Relaxed structures: I4/mmm MoSi2(110) on I-42m Ag2ZnSnS4(001)

5 cells of MoSi2(110) on 3 of Ag2ZnSnS4(001), with [001] along [110]; the film is strained by +2.3% and −1.4% in the plane and +0.1% along its normal. The learned potential PET-MAD placed the film on the substrate, for up to three pairs of terminations. DFT then relaxed up to 6 Å on each side of the interface, with the rest of the substrate held and the rest of the film rigid, and the same atoms of each slab alone.

The interface (24 Ag, 30 Mo, 48 S, 60 Si, 12 Sn and 12 Zn atoms), relaxed in r2SCAN+rVV10:
186
Lattice="5.4507 5.4507 0 -10.9014 5.4507 0 0 0 50.4" pbc="T T F"
Ag -8.185 5.455 7.446
Ag -2.735 5.455 7.446
Ag 2.716 5.455 7.446
S 1.13 1.625 7.858
S -6.593 3.839 7.853
S -1.142 3.839 7.853
S -4.321 7.076 7.858
S 1.13 7.076 7.858
S -6.593 9.29 7.853
Zn -2.727 2.728 9.244
Zn 2.724 2.728 9.244
Zn -2.727 8.178 9.244
Sn -0.003 0.004 9.303
Sn -5.453 5.455 9.303
Sn -0.003 5.455 9.303
S -1.425 1.396 10.693
S -4.029 4.066 10.692
S 1.421 4.066 10.692
S -6.876 6.847 10.693
S -1.426 6.847 10.693
S -4.029 9.516 10.692
Ag -5.451 2.725 12.334
Ag 0 2.725 12.334
Ag -8.176 5.451 12.334
Ag -2.725 5.451 12.334
Ag 2.725 5.451 12.334
Ag -5.451 8.176 12.334
S 1.328 1.328 13.973
S -6.779 4.122 13.973
S -1.328 4.122 13.973
S 4.122 4.122 13.973
S -4.122 6.779 13.973
S 1.328 6.779 13.973
Zn 0 0 15.372
Sn -2.725 2.725 15.372
Sn 2.725 2.725 15.372
Zn -5.451 5.451 15.372
Zn 0 5.451 15.372
Sn -2.725 8.176 15.372
S -1.328 1.328 16.771
S -4.122 4.122 16.771
S 1.328 4.122 16.771
S -6.779 6.779 16.771
S -1.328 6.779 16.771
S -4.122 9.573 16.771
Ag -5.451 2.725 18.41
Ag 0 2.725 18.41
Ag -8.176 5.451 18.41
Ag -2.725 5.451 18.41
Ag 2.725 5.451 18.41
Ag -5.451 8.176 18.41
S 1.397 1.397 20.049
S -6.848 4.054 20.049
S -1.397 4.054 20.049
S 4.054 4.054 20.049
S -4.054 6.848 20.049
S 1.397 6.848 20.049
Sn 0 0 21.448
Zn -2.725 2.725 21.448
Zn 2.725 2.725 21.448
Sn -5.451 5.451 21.448
Sn 0 5.451 21.448
Zn -2.725 8.176 21.448
S -1.397 1.397 22.847
S -4.054 4.054 22.847
S 1.397 4.054 22.847
S -6.848 6.848 22.847
S -1.397 6.848 22.847
S -4.054 9.504 22.847
Ag -5.451 2.725 24.486
Ag 0 2.725 24.486
Ag -8.176 5.451 24.486
Ag -2.725 5.451 24.486
Ag 2.725 5.451 24.486
Ag -5.451 8.176 24.486
S 1.412 6.868 26.048
S -1.477 3.963 26.082
S -9.558 6.772 26.145
S -6.776 4.162 26.156
S -4.301 6.702 26.184
S -6.586 9.673 26.185
Zn -0.039 5.433 27.065
Sn 2.624 2.97 27.372
Sn -2.633 7.978 27.378
Zn -10.575 5.372 27.731
Zn -5.789 5.586 27.742
Sn -2.777 2.678 27.897
S 1.383 4.502 28.712
S -1.373 6.459 28.719
S -7.38 6.92 29.094
S -3.548 9.487 29.087
S -1.063 0.904 29.23
S -4.384 4.678 29.267
Ag -0.494 3.318 29.743
Ag 0.467 7.706 29.75
Ag -5.47 8.215 29.778
Si -1.984 3.79 31.673
Si 2.498 4.71 31.668
Si -2.544 6.279 31.682
Si 1.948 7.195 31.681
Mo -7.573 7.642 31.75
Mo -1.022 1.106 31.752
Si 0.854 2.912 31.818
Mo -4.469 4.44 31.752
Si -6.933 5.163 31.807
Mo -0.022 5.499 31.778
Si -9.463 5.825 31.803
Si -0.899 8.081 31.816
Mo -3.37 8.794 31.752
Si -5.029 6.82 31.883
Si -5.917 9.624 31.877
Si -0.917 4.596 33.941
Si 0.876 6.399 33.943
Si -0.208 2.048 33.99
Mo -2.746 2.773 33.96
Si -5.286 3.493 33.991
Mo 1.641 3.854 34.013
Si -7.858 4.21 34.006
Si -3.485 5.298 33.969
Si 3.443 5.694 33.966
Mo -6.032 6.04 34.04
Si -8.537 6.783 34.003
Mo -1.683 7.14 34.015
Si -4.201 7.876 34.021
Si -6.744 8.568 34.019
Mo -4.912 10.402 34.038
Si -3.646 1.872 36.246
Si -1.847 3.671 36.246
Mo -0.021 5.497 36.237
Mo -1.115 1.14 36.25
Si 0.716 2.966 36.263
Mo -4.378 4.402 36.251
Si 2.514 4.766 36.268
Si -6.916 5.135 36.282
Si -9.48 5.857 36.282
Si -2.557 6.227 36.268
Si -5.116 6.938 36.282
Mo -7.653 7.678 36.265
Si -0.758 8.027 36.265
Mo -3.291 8.766 36.266
Si -5.829 9.506 36.281
Si -0.216 2.04 38.522
Mo -2.747 2.771 38.521
Si -5.278 3.505 38.522
Mo 1.613 3.861 38.521
Si -7.847 4.22 38.522
Si -0.917 4.595 38.522
Si -3.486 5.31 38.522
Si 3.443 5.685 38.522
Mo -6.018 6.041 38.521
Si 0.874 6.401 38.522
Si -8.548 6.775 38.522
Mo -1.657 7.131 38.521
Si -4.188 7.865 38.522
Si -6.756 8.581 38.522
Mo -4.927 10.402 38.521
Mo -1.109 1.135 40.749
Mo -4.38 4.405 40.749
Mo -0.019 5.495 40.749
Mo -7.65 7.675 40.749
Mo -3.29 8.765 40.749
Si -3.645 1.869 40.789
Si 0.715 2.96 40.789
Si -1.843 3.673 40.787
Si 2.517 4.763 40.787
Si -6.916 5.14 40.789
Si -9.474 5.854 40.787
Si -2.555 6.23 40.789
Si -5.114 6.944 40.787
Si -0.753 8.034 40.787
Si -5.826 9.5 40.789
Mo -2.74 2.769 42.935
Mo 1.621 3.859 42.935
Mo -6.01 6.039 42.935
Mo -1.65 7.129 42.935
Mo -4.92 10.4 42.935
Si -0.222 2.019 43.017
Si -5.261 3.519 43.017
Si -7.853 4.2 43.017
Si -0.9 4.61 43.017
Si -3.493 5.29 43.017
Si 3.46 5.7 43.017
Si 0.868 6.38 43.017
Si -8.531 6.79 43.017
Si -4.171 7.88 43.017
Si -6.763 8.56 43.017

The strained slab of I4/mmm MoSi2(110) alone (30 Mo and 60 Si atoms), relaxed in r2SCAN+rVV10:
90
Lattice="5.4507 5.4507 0 -10.9014 5.4507 0 0 0 25.6" pbc="T T F"
Mo -1.118 1.142 7.225
Si -3.629 1.897 7.151
Si 0.732 2.988 7.151
Si -1.876 3.656 7.151
Mo -4.388 4.412 7.225
Si 2.484 4.746 7.151
Si -6.899 5.168 7.151
Mo -0.028 5.502 7.225
Si -9.508 5.837 7.151
Si -2.539 6.258 7.151
Si -5.147 6.926 7.151
Mo -7.659 7.682 7.225
Si -0.786 8.017 7.151
Mo -3.298 8.773 7.225
Si -5.809 9.528 7.151
Si -0.224 2.036 9.385
Mo -2.753 2.776 9.427
Si -5.283 3.517 9.385
Mo 1.607 3.867 9.427
Si -7.855 4.216 9.385
Si -0.922 4.607 9.385
Si -3.494 5.306 9.385
Si 3.438 5.697 9.385
Mo -6.024 6.047 9.427
Si 0.866 6.396 9.385
Si -8.553 6.787 9.385
Mo -1.663 7.137 9.427
Si -4.192 7.877 9.385
Si -6.765 8.576 9.385
Mo -4.934 10.407 9.427
Mo -1.119 1.141 11.667
Si -3.656 1.873 11.665
Si 0.704 2.963 11.665
Si -1.852 3.679 11.665
Mo -4.389 4.411 11.667
Si 2.508 4.769 11.665
Si -6.927 5.143 11.665
Mo -0.029 5.502 11.667
Si -9.483 5.859 11.665
Si -2.566 6.233 11.665
Si -5.123 6.949 11.665
Mo -7.659 7.682 11.667
Si -0.762 8.039 11.665
Mo -3.299 8.772 11.667
Si -5.836 9.504 11.665
Si -0.224 2.045 13.923
Mo -2.756 2.776 13.922
Si -5.286 3.51 13.923
Mo 1.605 3.866 13.922
Si -7.855 4.225 13.923
Si -0.926 4.6 13.923
Si -3.494 5.315 13.923
Si 3.435 5.69 13.923
Mo -6.026 6.046 13.922
Si 0.866 6.406 13.923
Si -8.557 6.78 13.923
Mo -1.665 7.136 13.922
Si -4.196 7.87 13.923
Si -6.765 8.586 13.923
Mo -4.936 10.406 13.922
Mo -1.118 1.139 16.15
Si -3.654 1.874 16.19
Si 0.707 2.965 16.19
Si -1.852 3.678 16.188
Mo -4.388 4.41 16.15
Si 2.509 4.769 16.188
Si -6.924 5.145 16.19
Mo -0.028 5.5 16.15
Si -9.483 5.859 16.188
Si -2.564 6.235 16.19
Si -5.122 6.949 16.188
Mo -7.659 7.68 16.15
Si -0.762 8.039 16.188
Mo -3.298 8.77 16.15
Si -5.834 9.505 16.19
Mo -2.748 2.774 18.336
Mo 1.612 3.864 18.336
Mo -6.019 6.044 18.336
Mo -1.658 7.134 18.336
Mo -4.929 10.405 18.336
Si -0.231 2.024 18.418
Si -5.269 3.524 18.418
Si -7.861 4.205 18.418
Si -0.909 4.614 18.418
Si -3.501 5.295 18.418
Si 3.452 5.705 18.418
Si 0.86 6.385 18.418
Si -8.54 6.795 18.418
Si -4.179 7.885 18.418
Si -6.771 8.565 18.418
